Relaxed surfaces of Sb2Te (P-3m1)

Miller indices refer to the conventional cell with roughly a = 4.3 Å, c = 18.3 Å. A slab's termination, or an adsorbate's site, needn't be the most stable one. Unless it was free, the lattice is the bulk crystal's, which may come from another functional.

A (0001) slab (6 Sb and 3 Te atoms), relaxed in RPBE:
9
Lattice="4.3089 0 0 -2.1545 3.7317 0 0 0 29.859" pbc="T T F"
Sb 2.154 1.244 3.576
Sb 0 0 5.16
Te 0 2.488 11.169
Sb 2.154 1.244 12.896
Te 0 0 14.929
Sb 0 2.488 16.963
Te 2.154 1.244 18.69
Sb 0 0 24.699
Sb 0 2.488 26.283

A (0001) slab with N added as an adsorbate (1 N, 18 Sb and 9 Te atoms, net moment 1 μB), relaxed in RPBE with the first 21 atoms held:
28
Lattice="0 7.4633 0 -6.4634 3.7317 0 0 0 29.859" pbc="T T F"
Sb -2.154 1.244 2.326
Sb -4.309 4.976 2.326
Sb 0 4.976 2.326
Sb 0 0 3.91
Sb -2.154 3.732 3.91
Sb -4.309 7.463 3.91
Te -4.309 2.488 9.919
Te 0 2.488 9.919
Te -2.154 6.219 9.919
Sb -2.154 1.244 11.646
Sb -4.309 4.976 11.646
Sb 0 4.976 11.646
Te 0 0 13.679
Te -2.154 3.732 13.679
Te -4.309 7.463 13.679
Sb -4.309 2.488 15.713
Sb 0 2.488 15.713
Sb -2.154 6.219 15.713
Te -2.154 1.244 17.44
Te -4.309 4.976 17.44
Te 0 4.976 17.44
Sb -2.788 4.109 23.697
Sb -5.042 7.696 23.665
Sb -0.835 7.924 24.105
Sb -0.735 3.061 25.408
N -5.771 3.906 25.405
Sb -3.085 6.436 25.399
Sb -4.408 9.897 25.525

A (0001) slab with N added as an adsorbate (1 N, 18 Sb and 9 Te atoms, net moment 0.4 μB), relaxed in RPBE with the first 21 atoms held:
28
Lattice="0 7.4633 0 -6.4634 3.7317 0 0 0 29.859" pbc="T T F"
Sb -2.154 1.244 2.326
Sb -4.309 4.976 2.326
Sb 0 4.976 2.326
Sb 0 0 3.91
Sb -2.154 3.732 3.91
Sb -4.309 7.463 3.91
Te -4.309 2.488 9.919
Te 0 2.488 9.919
Te -2.154 6.219 9.919
Sb -2.154 1.244 11.646
Sb -4.309 4.976 11.646
Sb 0 4.976 11.646
Te 0 0 13.679
Te -2.154 3.732 13.679
Te -4.309 7.463 13.679
Sb -4.309 2.488 15.713
Sb 0 2.488 15.713
Sb -2.154 6.219 15.713
Te -2.154 1.244 17.44
Te -4.309 4.976 17.44
Te 0 4.976 17.44
Sb -0.887 7.613 23.202
Sb -5.116 7.478 23.525
Sb -1.467 3.168 23.781
Sb -5.239 10.162 24.821
Sb -2.109 6.023 25.246
N -0.231 5.607 26.114
Sb -6.338 7.226 26.169

A (0001) slab (18 Sb and 9 Te atoms), relaxed in RPBE with the first 21 atoms held:
27
Lattice="0 7.4633 0 -6.4634 3.7317 0 0 0 29.859" pbc="T T F"
Sb -2.154 1.244 10.953
Sb -4.309 4.976 10.953
Sb 0 4.976 10.953
Sb 0 0 12.537
Sb -2.154 3.732 12.537
Sb -4.309 7.463 12.537
Te -4.309 2.488 18.545
Te 0 2.488 18.545
Te -2.154 6.219 18.545
Sb -2.154 1.244 20.272
Sb -4.309 4.976 20.272
Sb 0 4.976 20.272
Te 0 0 22.306
Te -2.154 3.732 22.306
Te -4.309 7.463 22.306
Sb -4.309 2.488 24.34
Sb 0 2.488 24.34
Sb -2.154 6.219 24.34
Te -2.154 1.244 26.067
Te -4.309 4.976 26.067
Te 0 4.976 26.067
Sb -0.036 0.081 3.792
Sb -1.978 3.547 4.229
Sb -5.402 6.977 4.385
Sb -2.064 6.248 5.36
Sb -4.806 9.751 5.433
Sb -0.521 3.951 6.692

A (0001) slab with N added as an adsorbate (1 N, 18 Sb and 9 Te atoms, net moment 1 μB), relaxed in RPBE with the first 21 atoms held:
28
Lattice="0 7.4652 0 -6.465 3.7326 0 0 0 29.7487" pbc="T T F"
Sb -2.155 1.244 2.49
Sb -4.31 4.977 2.49
Sb 0 4.977 2.49
Sb 0 0 4.074
Sb -2.155 3.733 4.074
Sb -4.31 7.465 4.074
Te -4.31 2.488 9.866
Te 0 2.488 9.866
Te -2.155 6.221 9.866
Sb -2.155 1.244 11.592
Sb -4.31 4.977 11.592
Sb 0 4.977 11.592
Te 0 0 13.624
Te -2.155 3.733 13.624
Te -4.31 7.465 13.624
Sb -4.31 2.488 15.657
Sb 0 2.488 15.657
Sb -2.155 6.221 15.657
Te -2.155 1.244 17.383
Te -4.31 4.977 17.383
Te 0 4.977 17.383
Sb -5.044 7.706 23.323
Sb -2.795 4.111 23.359
Sb -0.825 7.921 23.777
Sb -0.735 3.067 25.064
N -5.783 3.898 25.104
Sb -3.088 6.444 25.057
Sb -4.407 9.899 25.192

A (0001) slab with N added as an adsorbate (1 N, 18 Sb and 9 Te atoms), relaxed in RPBE with the first 21 atoms held:
28
Lattice="0 7.4652 0 -6.465 3.7326 0 0 0 29.7487" pbc="T T F"
Sb -2.155 1.244 2.49
Sb -4.31 4.977 2.49
Sb 0 4.977 2.49
Sb 0 0 4.074
Sb -2.155 3.733 4.074
Sb -4.31 7.465 4.074
Te -4.31 2.488 9.866
Te 0 2.488 9.866
Te -2.155 6.221 9.866
Sb -2.155 1.244 11.592
Sb -4.31 4.977 11.592
Sb 0 4.977 11.592
Te 0 0 13.624
Te -2.155 3.733 13.624
Te -4.31 7.465 13.624
Sb -4.31 2.488 15.657
Sb 0 2.488 15.657
Sb -2.155 6.221 15.657
Te -2.155 1.244 17.383
Te -4.31 4.977 17.383
Te 0 4.977 17.383
Sb -5.078 3.296 23.065
Sb -0.929 3.157 23.195
Sb -4.595 6.361 23.701
Sb -0.876 5.853 24.469
Sb -4.07 9.157 25.205
Sb -6.399 6.656 25.934
N -6.023 8.769 25.908

A (0001) slab (18 Sb and 9 Te atoms), relaxed in RPBE with the first 21 atoms held:
27
Lattice="0 7.4652 0 -6.465 3.7326 0 0 0 29.7487" pbc="T T F"
Sb -2.155 1.244 2.49
Sb -4.31 4.977 2.49
Sb 0 4.977 2.49
Sb 0 0 4.074
Sb -2.155 3.733 4.074
Sb -4.31 7.465 4.074
Te -4.31 2.488 9.866
Te 0 2.488 9.866
Te -2.155 6.221 9.866
Sb -2.155 1.244 11.592
Sb -4.31 4.977 11.592
Sb 0 4.977 11.592
Te 0 0 13.624
Te -2.155 3.733 13.624
Te -4.31 7.465 13.624
Sb -4.31 2.488 15.657
Sb 0 2.488 15.657
Sb -2.155 6.221 15.657
Te -2.155 1.244 17.383
Te -4.31 4.977 17.383
Te 0 4.977 17.383
Sb -5.591 3.23 23.079
Sb -0.982 2.923 23.567
Sb -4.401 6.41 23.698
Sb -1.107 5.638 24.676
Sb -3.889 9.192 24.739
Sb -5.983 7.077 26.013

A (0001) slab with Te2 beyond the crystal's formula (8 Sb and 6 Te atoms), relaxed in r2SCAN+rVV10:
14
Lattice="4.31 0 0 -2.155 3.7326 0 0 0 39.3662" pbc="T T F"
Te 0 2.488 7.13
Sb 2.155 1.244 8.794
Te 0 0 10.771
Sb 0 2.488 12.724
Te 2.155 1.244 14.426
Sb 0 0 16.99
Sb 0 2.488 18.51
Sb 2.155 1.244 20.856
Sb 0 0 22.376
Te 0 2.488 24.94
Sb 2.155 1.244 26.642
Te 0 0 28.595
Sb 0 2.488 30.572
Te 2.155 1.244 32.236

A (0001) slab with Sb4 beyond the crystal's formula (10 Sb and 3 Te atoms), relaxed in r2SCAN+rVV10:
13
Lattice="4.31 0 0 -2.155 3.7326 0 0 0 37.4429" pbc="T T F"
Sb 0 0 7.113
Sb 0 2.488 8.631
Sb 2.155 1.244 10.981
Sb 0 0 12.496
Te 0 2.488 15.075
Sb 2.155 1.244 16.764
Te 0 0 18.721
Sb 0 2.488 20.679
Te 2.155 1.244 22.368
Sb 0 0 24.947
Sb 0 2.488 26.462
Sb 2.155 1.244 28.812
Sb 0 0 30.33

A (0001) slab with Te3 beyond the crystal's formula (14 Sb and 10 Te atoms), relaxed in r2SCAN+rVV10:
24
Lattice="4.31 0 0 0 7.4652 0 0 0 39.3662" pbc="T T F"
Te 2.155 6.29 7.358
Sb 0 5.244 8.923
Te 0 7.359 10.851
Te 2.155 3.586 11.001
Sb 2.155 6.107 12.634
Sb 0 2.527 12.94
Te 0 4.893 14.55
Te 2.155 1.102 14.599
Sb 2.155 3.677 16.935
Sb 0 7.45 16.975
Sb 0 2.435 18.502
Sb 2.155 6.138 18.479
Sb 2.155 1.327 20.888
Sb 0 5.03 20.864
Sb 0 0.015 22.392
Sb 2.155 3.788 22.431
Te 0 2.573 24.816
Te 2.155 6.363 24.767
Sb 0 4.938 26.427
Sb 2.155 1.358 26.733
Te 2.155 3.88 28.365
Te 0 0.107 28.516
Sb 0 2.221 30.443
Te 2.155 1.175 32.008

A (0001) slab with Te3 beyond the crystal's formula (14 Sb and 10 Te atoms), relaxed in r2SCAN+rVV10:
24
Lattice="4.31 0 0 0 7.4652 0 0 0 39.3662" pbc="T T F"
Te 2.155 6.925 7.322
Sb 0 5.818 8.831
Te 0 0.403 10.839
Te 2.155 4.167 11.039
Sb 2.155 6.583 12.616
Sb 0 2.983 12.953
Te 0 5.375 14.539
Te 2.155 1.694 14.683
Sb 2.155 3.806 16.899
Sb 0 0.12 17.025
Sb 0 2.644 18.479
Sb 2.155 6.415 18.565
Sb 2.155 1.05 20.801
Sb 0 4.821 20.888
Sb 0 7.345 22.342
Sb 2.155 3.659 22.467
Te 2.155 5.772 24.684
Te 0 2.09 24.827
Sb 0 4.482 26.413
Sb 2.155 0.882 26.75
Te 2.155 3.298 28.327
Te 0 7.062 28.527
Sb 0 1.647 30.535
Te 2.155 0.54 32.044
